Ba4AgAuO4F2 (C2/m)

Ba4AgAuO4F2 was derived from Ba2CuO2F (R-3m; itself a constructed crystal) by replacing Cu by Au, then replacing 50% of the Au by Ag in an ordered pattern.

We optimised the atoms and lattice with plane-wave HSE06 in our DFT code, keeping the symmetry. We then ran mBJ (VASP) on the result. For comparison we relaxed it with r2SCAN (our DFT code) and the machine-learned potential SevenNet-0+D3(BJ).

Computing times, on virtual CPUs of a shared AMD EPYC server
Method | k-points | One run
HSE06 (our DFT code) | 6×4×6 | 60 s on 6 CPUs
r2SCAN (our DFT code) | 6×4×6 | 1.9 min on 1 CPU
mBJ (VASP) | 6×4×6 | not given
N12-SX (VASP) | 3×2×3 | not given
G0W0@r2SCAN (VASP) | 4×2×4 | not given
SevenNet-0+D3(BJ) | n/a | under 1 s on 1 CPU
One run is the wall time to compute the 12-atom cell from scratch, at fixed geometry with those k-points, plus any analysis of its bands, orbitals and charges, which differs between methods.

Monoclinic, C2/m (No. 12), with a = 18.141 Å, b = 4.194 Å, c = 7.255 Å, β = 97.6°
O 4i (0.1131, 0, 0.037), 4i (0.3889, 0, 0.461)
F 4i (0.2503, 0, 0.746)
Ag 2a (0, 0, 0)
Au 2d (0, 1/2, 1/2)
Ba 4i (0.3463, 0, 0.114), 4i (0.1519, 0, 0.384)

Ba has 3 F at 2.97 to 3.00 and 3 O at 2.52 to 2.53 Å.

Property | HSE06 | r2SCAN | SevenNet-0+D3(BJ) | mBJ
Band gap (eV) | 3.78 | 2.73 | n/a | 3.66
Formation energy (eV/atom) | −2.367 | −2.498 | −2.339 | n/a
Volume per atom (Å³) | 22.80 | 22.47 | 23.22 | n/a
Bulk modulus (GPa) | 48 | 49 | 47 | n/a
Harmonic-mean hole mass (m_e) | n/a | n/a | n/a | 2.79
Shear modulus (GPa) | 13 | 12 | 9 | n/a
Debye temperature from elasticity (K) | 175 | 172 | 146 | n/a

In HSE06 the gap is direct in this ordered cell. TASK in the program GPAW has no result, as it didn't converge within the allowed steps.

At 0 K, PBEsol in our DFT code finds no imaginary vibration at the zone centre.